Relaxed structures from a DFT study of Re on Co's site at the basal ⟨a⟩ edge dislocation in Co (P63/mmc)

They can include metastable forms and reference structures, such as a clean host or a free molecule. Learned potentials proposed many of the starting structures, and made any amorphous part.

The defect in the dipole's cell (Co743Re, net moment 1230.8 μB), relaxed in RPBE with the first 502 atoms held:
744
Lattice="39.1538 0 0 0.0682 24.4975 2.1788 0 0 8.7151" pbc="T T T"
Co 9.427 5.296 0.511
Co 12.111 5.293 0.528
Co 4.012 5.225 0.642
Co 6.728 5.303 0.561
Co 14.832 5.261 0.603
Co 38.115 0.956 0.746
Co 1.569 1.085 0.725
Co 4.181 1.202 0.7
Co 14.694 1.227 0.691
Co 6.795 1.272 0.68
Co 9.428 1.291 0.673
Co 12.07 1.279 0.676
Co 25.227 4.828 0.71
Co 27.77 4.785 0.712
Co 30.311 4.782 0.713
Co 32.853 4.818 0.712
Co 22.678 4.904 0.705
Co 35.397 4.888 0.71
Co 20.113 5.01 0.694
Co 37.952 4.985 0.704
Co 1.378 5.101 0.686
Co 17.511 5.135 0.667
Co 35.516 0.841 0.763
Co 5.88 9.446 0.857
Co 10.704 9.447 0.927
Co 8.297 9.457 0.914
Co 13.114 9.45 0.887
Co 8.098 3.301 1.234
Co 10.758 3.294 1.22
Co 2.815 3.167 1.345
Co 16.056 3.208 1.316
Co 5.452 3.277 1.287
Co 13.414 3.287 1.257
Co 31.605 2.765 1.446
Co 34.178 2.823 1.438
Co 36.756 2.914 1.421
Co 0.197 3.033 1.391
Co 18.688 3.068 1.37
Co 26.546 6.84 1.409
Co 29.05 6.818 1.407
Co 31.555 6.834 1.409
Co 24.046 6.899 1.417
Co 34.058 6.886 1.416
Co 21.556 6.989 1.432
Co 36.555 6.968 1.428
Co 39.034 7.077 1.449
Co 31.516 10.929 1.363
Co 33.972 10.98 1.388
Co 36.426 11.074 1.426
Co 36.335 15.195 1.408
Co 19.091 7.109 1.463
Co 2.326 7.209 1.496
Co 16.668 7.256 1.538
Co 38.873 11.199 1.466
Co 2.159 11.333 1.507
Co 16.831 11.371 1.524
Co 38.774 15.333 1.453
Co 2.073 15.455 1.482
Co 4.541 15.55 1.504
Co 7.018 15.61 1.521
Co 9.498 15.634 1.53
Co 11.977 15.621 1.527
Co 14.454 15.571 1.511
Co 4.726 7.351 1.606
Co 4.603 11.448 1.552
Co 7.053 11.51 1.598
Co 9.497 11.519 1.625
Co 11.937 11.513 1.614
Co 14.385 11.471 1.573
Co 7.105 7.394 1.748
Co 14.284 7.38 1.679
Co 9.499 7.357 1.81
Co 11.901 7.366 1.789
Co 8.084 5.301 2.708
Co 10.768 5.293 2.689
Co 13.466 5.29 2.739
Co 2.685 5.163 2.847
Co 16.184 5.202 2.819
Co 5.364 5.279 2.782
Co 24.104 8.946 2.848
Co 26.58 8.887 2.831
Co 29.059 8.865 2.824
Co 31.539 8.88 2.83
Co 34.017 8.931 2.846
Co 33.962 13.03 2.791
Co 36.408 13.135 2.837
Co 36.248 17.255 2.838
Co 36.815 0.895 2.934
Co 0.264 1.021 2.915
Co 2.875 1.147 2.892
Co 5.487 1.244 2.867
Co 16.001 1.18 2.883
Co 8.109 1.286 2.854
Co 10.75 1.288 2.852
Co 13.384 1.26 2.861
Co 26.499 4.802 2.89
Co 29.041 4.779 2.891
Co 31.582 4.795 2.891
Co 34.124 4.849 2.89
Co 23.953 4.862 2.887
Co 36.673 4.933 2.886
Co 0.084 5.042 2.875
Co 21.398 4.954 2.88
Co 18.818 5.07 2.862
Co 21.639 9.041 2.872
Co 36.488 9.019 2.867
Co 38.945 9.135 2.894
Co 19.189 9.169 2.905
Co 2.234 9.27 2.934
Co 38.848 13.268 2.879
Co 2.138 13.397 2.919
Co 38.682 17.392 2.898
Co 2 17.507 2.923
Co 4.494 17.596 2.936
Co 14.507 17.618 2.94
Co 6.996 17.656 2.944
Co 9.501 17.681 2.947
Co 12.005 17.668 2.946
Co 1.774 21.559 2.94
Co 4.356 21.657 2.92
Co 6.929 21.723 2.91
Co 12.077 21.736 2.91
Co 14.652 21.68 2.919
Co 9.502 21.751 2.907
Co 34.22 0.796 2.95
Co 16.754 9.315 2.956
Co 4.665 9.403 2.997
Co 14.325 9.43 3.032
Co 4.591 13.5 2.958
Co 14.402 13.522 2.971
Co 7.047 13.562 2.987
Co 9.499 13.581 2.998
Co 11.949 13.57 2.994
Co 35.703 21.3 3.024
Co 38.328 21.434 2.974
Co 9.501 9.449 3.107
Co 7.091 9.462 3.068
Co 11.908 9.45 3.091
Co 6.774 3.299 3.437
Co 9.428 3.297 3.399
Co 12.088 3.293 3.412
Co 1.503 3.099 3.549
Co 17.375 3.14 3.523
Co 4.133 3.23 3.496
Co 14.736 3.26 3.465
Co 32.892 2.789 3.622
Co 35.466 2.864 3.609
Co 38.051 2.971 3.586
Co 27.798 6.824 3.586
Co 30.302 6.821 3.586
Co 22.799 6.94 3.602
Co 25.295 6.865 3.591
Co 32.807 6.855 3.591
Co 35.308 6.923 3.6
Co 20.319 7.046 3.622
Co 37.798 7.02 3.615
Co 1.109 7.141 3.646
Co 32.744 10.949 3.552
Co 35.2 11.022 3.585
Co 37.65 11.134 3.625
Co 35.12 15.127 3.555
Co 37.553 15.265 3.612
Co 0.845 15.397 3.647
Co 3.142 19.59 3.646
Co 5.689 19.667 3.643
Co 8.231 19.712 3.642
Co 10.772 19.718 3.642
Co 13.314 19.685 3.644
Co 36.955 23.383 3.635
Co 0.411 23.512 3.613
Co 3.012 23.633 3.595
Co 5.606 23.722 3.579
Co 13.402 23.739 3.573
Co 15.998 23.662 3.589
Co 8.2 23.768 3.565
Co 10.802 23.773 3.561
Co 17.873 7.18 3.671
Co 3.531 7.281 3.721
Co 0.939 11.266 3.665
Co 18.051 11.304 3.68
Co 3.38 11.396 3.708
Co 15.61 11.429 3.727
Co 3.305 15.506 3.672
Co 5.779 15.585 3.692
Co 8.258 15.627 3.706
Co 10.738 15.632 3.709
Co 13.216 15.601 3.699
Co 37.147 19.369 3.677
Co 0.583 19.487 3.654
Co 34.343 23.275 3.661
Co 15.473 7.331 3.782
Co 5.828 11.487 3.755
Co 8.277 11.519 3.794
Co 10.717 11.517 3.803
Co 13.16 11.499 3.775
Co 5.916 7.396 3.861
Co 13.095 7.382 3.925
Co 8.299 7.373 3.97
Co 10.701 7.354 3.988
Co 6.728 5.302 4.919
Co 9.427 5.296 4.868
Co 12.111 5.294 4.886
Co 14.694 1.227 5.049
Co 6.795 1.272 5.037
Co 9.428 1.291 5.031
Co 12.07 1.279 5.034
Co 1.378 5.101 5.043
Co 17.511 5.135 5.024
Co 4.011 5.226 4.999
Co 14.831 5.261 4.96
Co 25.342 8.911 5.017
Co 27.82 8.871 5.004
Co 30.299 8.868 5.004
Co 32.779 8.901 5.016
Co 22.87 8.989 5.038
Co 35.254 8.971 5.035
Co 35.186 13.076 4.993
Co 37.628 13.2 5.037
Co 35.048 17.182 4.961
Co 35.516 0.841 5.121
Co 38.115 0.956 5.104
Co 1.569 1.085 5.083
Co 4.181 1.202 5.058
Co 25.227 4.828 5.067
Co 27.77 4.785 5.07
Co 30.311 4.782 5.07
Co 32.853 4.818 5.07
Co 22.678 4.904 5.063
Co 35.397 4.888 5.068
Co 20.113 5.01 5.052
Co 37.952 4.985 5.061
Co 20.412 9.102 5.065
Co 37.719 9.074 5.058
Co 1.014 9.201 5.09
Co 17.97 9.241 5.106
Co 3.45 9.34 5.14
Co 0.915 13.334 5.078
Co 3.363 13.453 5.117
Co 15.628 13.481 5.131
Co 37.459 17.326 5.054
Co 0.76 17.452 5.092
Co 3.245 17.555 5.109
Co 5.744 17.63 5.119
Co 13.257 17.647 5.123
Co 8.248 17.673 5.125
Co 10.753 17.679 5.126
Co 0.477 21.499 5.134
Co 3.067 21.612 5.108
Co 5.642 21.695 5.093
Co 8.215 21.742 5.087
Co 10.789 21.749 5.087
Co 13.364 21.713 5.092
Co 5.88 9.446 5.214
Co 15.539 9.382 5.171
Co 13.114 9.45 5.245
Co 5.819 13.536 5.153
Co 8.274 13.576 5.174
Co 10.724 13.579 5.176
Co 13.175 13.552 5.164
Co 37.018 21.367 5.176
Co 10.704 9.447 5.285
Co 8.297 9.457 5.272
Co 5.452 3.278 5.645
Co 8.099 3.301 5.591
Co 10.759 3.294 5.577
Co 13.414 3.287 5.615
Co 0.197 3.033 5.748
Co 18.688 3.068 5.727
Co 2.815 3.167 5.703
Co 16.056 3.208 5.674
Co 31.516 10.929 5.72
Co 33.972 10.98 5.746
Co 6.902 23.75 5.75
Co 9.5 23.775 5.739
Co 12.103 23.761 5.744
Co 31.605 2.765 5.803
Co 34.178 2.823 5.795
Co 36.756 2.914 5.778
Co 26.546 6.84 5.767
Co 29.05 6.818 5.765
Co 31.555 6.834 5.767
Co 24.046 6.899 5.774
Co 34.058 6.886 5.774
Co 21.556 6.989 5.789
Co 36.555 6.968 5.786
Co 19.091 7.109 5.82
Co 39.034 7.077 5.806
Co 36.426 11.074 5.784
Co 38.873 11.199 5.823
Co 36.335 15.195 5.766
Co 38.774 15.333 5.81
Co 2.073 15.455 5.839
Co 38.447 19.429 5.842
Co 1.865 19.542 5.828
Co 4.416 19.633 5.823
Co 6.96 19.694 5.821
Co 9.501 19.72 5.82
Co 12.043 19.706 5.822
Co 14.587 19.655 5.824
Co 35.649 23.324 5.827
Co 38.261 23.447 5.803
Co 1.712 23.575 5.783
Co 4.309 23.683 5.766
Co 14.7 23.706 5.76
Co 2.326 7.209 5.854
Co 16.668 7.256 5.895
Co 2.159 11.333 5.865
Co 4.603 11.448 5.91
Co 16.831 11.371 5.882
Co 14.385 11.471 5.93
Co 4.541 15.55 5.861
Co 7.018 15.61 5.879
Co 9.498 15.634 5.888
Co 11.977 15.621 5.884
Co 14.454 15.571 5.869
Co 35.831 19.305 5.878
Co 4.726 7.352 5.964
Co 14.284 7.38 6.036
Co 7.053 11.51 5.956
Co 9.497 11.519 5.982
Co 11.937 11.513 5.972
Co 7.105 7.393 6.106
Co 11.901 7.366 6.147
Co 9.498 7.357 6.167
Co 10.768 5.293 7.047
Co 5.364 5.28 7.14
Co 8.084 5.301 7.065
Co 13.467 5.29 7.097
Co 33.962 13.03 7.148
Co 2.875 1.147 7.249
Co 5.487 1.244 7.225
Co 16.001 1.18 7.24
Co 8.109 1.286 7.211
Co 10.75 1.288 7.21
Co 13.385 1.26 7.218
Co 26.499 4.802 7.247
Co 29.041 4.779 7.249
Co 31.582 4.795 7.249
Co 34.124 4.849 7.248
Co 23.953 4.862 7.244
Co 36.673 4.933 7.244
Co 0.084 5.042 7.233
Co 21.398 4.954 7.237
Co 18.818 5.07 7.22
Co 2.685 5.163 7.205
Co 16.184 5.202 7.176
Co 24.104 8.946 7.205
Co 26.58 8.887 7.188
Co 29.059 8.865 7.181
Co 31.539 8.88 7.188
Co 34.017 8.931 7.204
Co 21.639 9.041 7.229
Co 36.488 9.019 7.225
Co 36.408 13.135 7.194
Co 38.848 13.268 7.237
Co 36.248 17.255 7.195
Co 34.22 0.796 7.308
Co 36.815 0.895 7.292
Co 0.264 1.021 7.273
Co 38.945 9.135 7.252
Co 19.189 9.169 7.262
Co 2.234 9.27 7.291
Co 16.754 9.314 7.314
Co 2.138 13.397 7.276
Co 4.591 13.5 7.315
Co 14.402 13.522 7.328
Co 7.047 13.562 7.345
Co 38.682 17.392 7.256
Co 2 17.507 7.28
Co 4.494 17.596 7.293
Co 14.507 17.618 7.297
Co 6.996 17.656 7.302
Co 9.501 17.681 7.305
Co 12.005 17.668 7.304
Co 38.328 21.434 7.332
Co 1.774 21.558 7.298
Co 4.356 21.658 7.278
Co 6.929 21.723 7.268
Co 12.077 21.736 7.267
Co 14.652 21.68 7.276
Co 9.502 21.751 7.265
Co 4.665 9.403 7.354
Co 14.325 9.43 7.389
Co 7.091 9.461 7.426
Co 11.908 9.45 7.449
Co 9.499 13.581 7.356
Co 11.949 13.57 7.351
Co 35.703 21.3 7.382
Co 9.501 9.449 7.464
Co 6.773 3.299 7.794
Co 9.428 3.296 7.756
Co 12.088 3.293 7.769
Co 14.736 3.26 7.823
Co 38.051 2.971 7.944
Co 1.503 3.099 7.906
Co 17.375 3.14 7.881
Co 4.133 3.23 7.853
Co 27.798 6.824 7.944
Co 30.302 6.821 7.944
Co 25.295 6.865 7.948
Co 32.807 6.855 7.948
Co 32.744 10.949 7.909
Co 35.2 11.022 7.943
Co 35.12 15.127 7.912
Co 5.605 23.722 7.937
Co 13.402 23.739 7.93
Co 15.998 23.662 7.947
Co 8.2 23.768 7.922
Co 10.802 23.773 7.919
Co 32.892 2.789 7.979
Co 35.466 2.864 7.967
Co 22.799 6.94 7.959
Co 35.308 6.923 7.958
Co 20.319 7.046 7.98
Co 37.798 7.02 7.973
Co 1.109 7.141 8.003
Co 17.873 7.18 8.028
Co 37.65 11.134 7.982
Co 0.939 11.266 8.022
Co 18.051 11.304 8.037
Co 37.553 15.265 7.969
Co 0.845 15.397 8.005
Co 3.305 15.506 8.03
Co 5.779 15.585 8.049
Co 37.147 19.368 8.035
Co 0.583 19.487 8.012
Co 3.142 19.59 8.003
Co 5.689 19.667 8
Co 8.231 19.712 7.999
Co 10.772 19.718 8
Co 13.314 19.685 8.001
Co 34.343 23.275 8.018
Co 36.955 23.383 7.993
Co 0.411 23.512 7.971
Co 3.012 23.633 7.953
Co 3.531 7.281 8.078
Co 15.473 7.33 8.139
Co 3.38 11.396 8.066
Co 15.61 11.429 8.085
Co 5.828 11.487 8.112
Co 13.16 11.5 8.132
Co 8.258 15.627 8.063
Co 10.738 15.632 8.067
Co 13.216 15.601 8.056
Co 5.916 7.397 8.218
Co 8.276 11.519 8.152
Co 10.717 11.517 8.16
Co 8.298 7.372 8.327
Co 10.701 7.354 8.346
Co 13.095 7.382 8.282
Co 35.186 13.076 9.35
Co 35.048 17.182 9.318
Co 25.342 8.911 9.374
Co 27.82 8.871 9.362
Co 30.299 8.868 9.361
Co 32.779 8.901 9.373
Co 22.87 8.989 9.395
Co 35.254 8.971 9.392
Co 20.412 9.102 9.423
Co 37.719 9.074 9.416
Co 1.014 9.201 9.448
Co 37.628 13.2 9.395
Co 0.915 13.334 9.435
Co 37.459 17.326 9.411
Co 0.76 17.452 9.449
Co 5.642 21.695 9.45
Co 8.215 21.742 9.444
Co 10.789 21.749 9.444
Co 13.364 21.713 9.449
Co 17.97 9.241 9.464
Co 3.45 9.34 9.498
Co 15.539 9.382 9.529
Co 3.363 13.453 9.475
Co 5.819 13.536 9.511
Co 15.628 13.481 9.489
Co 8.274 13.576 9.531
Co 10.724 13.579 9.534
Co 13.175 13.551 9.521
Co 3.245 17.555 9.466
Co 5.744 17.63 9.477
Co 13.257 17.647 9.48
Co 8.248 17.673 9.482
Co 10.753 17.679 9.484
Co 37.018 21.367 9.533
Co 0.477 21.499 9.492
Co 3.066 21.612 9.465
Co 1.712 23.575 10.14
Co 4.309 23.683 10.124
Co 6.902 23.75 10.108
Co 14.7 23.706 10.117
Co 9.5 23.776 10.097
Co 12.103 23.761 10.102
Co 35.831 19.305 10.236
Co 38.447 19.429 10.2
Co 1.865 19.542 10.185
Co 4.416 19.632 10.18
Co 6.96 19.694 10.178
Co 9.501 19.72 10.178
Co 12.043 19.706 10.179
Co 14.587 19.655 10.181
Co 35.649 23.324 10.184
Co 38.261 23.447 10.16
Co 19.922 0.989 0.74
Co 17.308 1.121 0.717
Co 27.725 0.733 0.791
Co 30.326 0.726 0.792
Co 25.124 0.776 0.776
Co 32.924 0.762 0.779
Co 22.527 0.866 0.76
Co 24.246 15.079 1.344
Co 29.032 2.749 1.447
Co 23.88 2.84 1.431
Co 26.456 2.774 1.443
Co 21.294 2.94 1.408
Co 26.616 10.934 1.365
Co 29.066 10.917 1.357
Co 24.161 10.994 1.393
Co 21.711 11.098 1.435
Co 21.82 15.226 1.416
Co 19.27 11.235 1.479
Co 19.381 15.367 1.459
Co 16.925 15.485 1.489
Co 29.083 17.147 2.545
Co 26.69 17.108 2.591
Co 31.48 17.118 2.58
Co 29.072 12.979 2.729
Co 31.513 12.983 2.747
Co 24.308 17.093 2.743
Co 33.858 17.119 2.709
Co 24.18 13.04 2.798
Co 26.631 12.984 2.751
Co 21.736 13.16 2.841
Co 21.917 17.289 2.85
Co 23.827 0.814 2.947
Co 21.226 0.924 2.928
Co 18.616 1.056 2.908
Co 19.299 13.302 2.888
Co 16.855 13.43 2.932
Co 19.478 17.423 2.903
Co 17.002 17.534 2.927
Co 17.231 21.588 2.935
Co 26.423 0.747 2.964
Co 29.025 0.724 2.972
Co 31.626 0.739 2.965
Co 22.459 21.327 3.018
Co 19.828 21.467 2.966
Co 25.097 21.234 3.094
Co 27.745 21.206 3.124
Co 30.412 21.2 3.127
Co 33.063 21.208 3.083
Co 27.876 15.047 3.436
Co 30.28 15.047 3.433
Co 27.842 10.921 3.537
Co 30.291 10.92 3.537
Co 25.463 15.044 3.488
Co 32.692 15.042 3.481
Co 25.169 2.802 3.617
Co 27.744 2.755 3.624
Co 30.318 2.752 3.626
Co 22.589 2.884 3.6
Co 19.994 3.002 3.569
Co 22.934 11.041 3.592
Co 25.389 10.958 3.555
Co 20.489 11.165 3.636
Co 23.027 15.138 3.567
Co 20.6 15.299 3.619
Co 15.86 19.615 3.646
Co 21.208 23.411 3.627
Co 18.598 23.547 3.606
Co 18.154 15.429 3.654
Co 15.691 15.532 3.679
Co 34.489 19.244 3.732
Co 23.641 19.253 3.743
Co 21 19.4 3.674
Co 18.417 19.518 3.654
Co 26.45 23.234 3.674
Co 29.087 23.206 3.681
Co 31.725 23.219 3.676
Co 23.822 23.299 3.655
Co 26.386 19.199 3.823
Co 29.073 19.205 3.844
Co 31.765 19.197 3.81
Co 27.882 17.138 4.732
Co 30.285 17.136 4.73
Co 25.5 17.099 4.833
Co 32.67 17.101 4.814
Co 27.853 12.978 4.913
Co 30.292 12.979 4.912
Co 32.737 12.999 4.946
Co 25.405 13.005 4.952
Co 22.957 13.094 5.001
Co 20.518 13.231 5.044
Co 23.114 17.2 4.978
Co 27.724 0.731 5.149
Co 30.327 0.726 5.149
Co 25.125 0.775 5.133
Co 32.923 0.762 5.137
Co 22.527 0.865 5.117
Co 19.921 0.99 5.097
Co 17.308 1.122 5.074
Co 18.077 13.368 5.089
Co 20.701 17.357 5.063
Co 18.243 17.482 5.096
Co 15.756 17.579 5.113
Co 18.525 21.532 5.128
Co 15.939 21.639 5.104
Co 34.384 21.242 5.232
Co 23.77 21.258 5.229
Co 21.134 21.4 5.168
Co 26.424 21.206 5.287
Co 29.082 21.204 5.312
Co 31.74 21.198 5.288
Co 26.672 15.034 5.634
Co 31.484 15.039 5.631
Co 29.077 15.05 5.606
Co 26.616 10.934 5.722
Co 29.066 10.917 5.714
Co 24.247 15.085 5.703
Co 33.905 15.071 5.695
Co 29.032 2.749 5.804
Co 23.88 2.839 5.788
Co 26.456 2.774 5.8
Co 21.294 2.941 5.765
Co 24.162 10.993 5.75
Co 21.711 11.099 5.793
Co 19.269 11.234 5.836
Co 21.817 15.222 5.776
Co 19.379 15.365 5.818
Co 16.924 15.484 5.847
Co 19.701 19.461 5.841
Co 17.135 19.57 5.828
Co 25.134 23.249 5.841
Co 33.036 23.24 5.849
Co 22.517 23.351 5.819
Co 19.902 23.481 5.795
Co 17.296 23.609 5.776
Co 25.019 19.216 5.944
Co 22.301 19.332 5.867
Co 27.764 23.215 5.858
Co 30.408 23.21 5.858
Co 27.742 19.202 6.01
Co 30.419 19.201 6.015
Co 33.127 19.204 5.953
Co 26.689 17.106 6.944
Co 29.084 17.145 6.9
Co 31.48 17.116 6.938
Co 26.633 12.981 7.108
Co 29.073 12.978 7.086
Co 31.513 12.983 7.104
Co 24.311 17.135 7.082
Co 33.858 17.12 7.066
Co 24.177 13.04 7.154
Co 21.736 13.161 7.202
Co 19.298 13.302 7.246
Co 21.919 17.288 7.209
Co 26.423 0.748 7.32
Co 29.026 0.725 7.328
Co 31.626 0.739 7.323
Co 23.826 0.815 7.303
Co 21.225 0.926 7.285
Co 18.615 1.057 7.265
Co 16.854 13.429 7.29
Co 19.478 17.423 7.262
Co 17.002 17.534 7.284
Co 19.826 21.47 7.324
Co 17.23 21.589 7.293
Co 25.099 21.22 7.436
Co 33.063 21.208 7.44
Co 22.446 21.332 7.369
Co 27.75 21.2 7.48
Co 30.413 21.202 7.485
Co 25.459 15.029 7.835
Co 27.874 15.043 7.795
Co 30.28 15.046 7.791
Co 32.692 15.042 7.838
Co 19.994 3.002 7.927
Co 27.842 10.92 7.896
Co 30.291 10.919 7.894
Co 25.388 10.957 7.912
Co 23.034 15.153 7.922
Co 25.169 2.801 7.975
Co 27.743 2.756 7.982
Co 30.318 2.752 7.984
Co 22.59 2.885 7.957
Co 22.934 11.04 7.95
Co 20.489 11.164 7.993
Co 20.602 15.298 7.978
Co 18.154 15.429 8.012
Co 15.691 15.532 8.037
Co 21 19.402 8.031
Co 18.416 19.518 8.012
Co 15.86 19.615 8.004
Co 26.445 23.229 8.029
Co 29.083 23.207 8.038
Co 31.724 23.219 8.035
Co 23.827 23.299 8.007
Co 21.21 23.415 7.986
Co 18.598 23.548 7.964
Co 26.398 19.185 8.143
Co 34.49 19.244 8.089
Co 23.631 19.272 8.051
Co 29.076 19.207 8.201
Co 31.765 19.196 8.17
Co 27.891 17.138 9.092
Co 30.288 17.136 9.087
Co 25.516 17.048 9.172
Co 32.671 17.101 9.171
Co 25.406 13.003 9.309
Co 27.853 12.978 9.271
Co 30.292 12.979 9.269
Co 32.737 12.998 9.303
Co 23.128 17.214 9.336
Co 22.956 13.096 9.356
Co 20.518 13.232 9.402
Co 18.078 13.369 9.447
Co 20.708 17.36 9.418
Co 18.245 17.483 9.454
Co 15.757 17.579 9.471
Co 21.137 21.403 9.526
Co 18.526 21.532 9.486
Co 15.94 21.639 9.462
Co 26.436 21.223 9.628
Co 31.739 21.197 9.647
Co 34.383 21.242 9.589
Co 23.753 21.284 9.566
Co 29.079 21.207 9.668
Co 26.672 15.036 9.996
Co 29.079 15.049 9.964
Co 31.485 15.039 9.988
Co 33.905 15.071 10.053
Co 17.296 23.609 10.134
Co 22.305 19.34 10.23
Co 19.703 19.461 10.197
Co 17.135 19.57 10.186
Co 27.767 23.222 10.219
Co 30.407 23.21 10.216
Co 33.036 23.24 10.207
Co 25.134 23.251 10.206
Co 22.514 23.359 10.181
Co 19.902 23.482 10.152
Re 24.994 19.228 10.286
Co 33.13 19.204 10.31
Co 27.738 19.205 10.37
Co 30.413 19.202 10.373
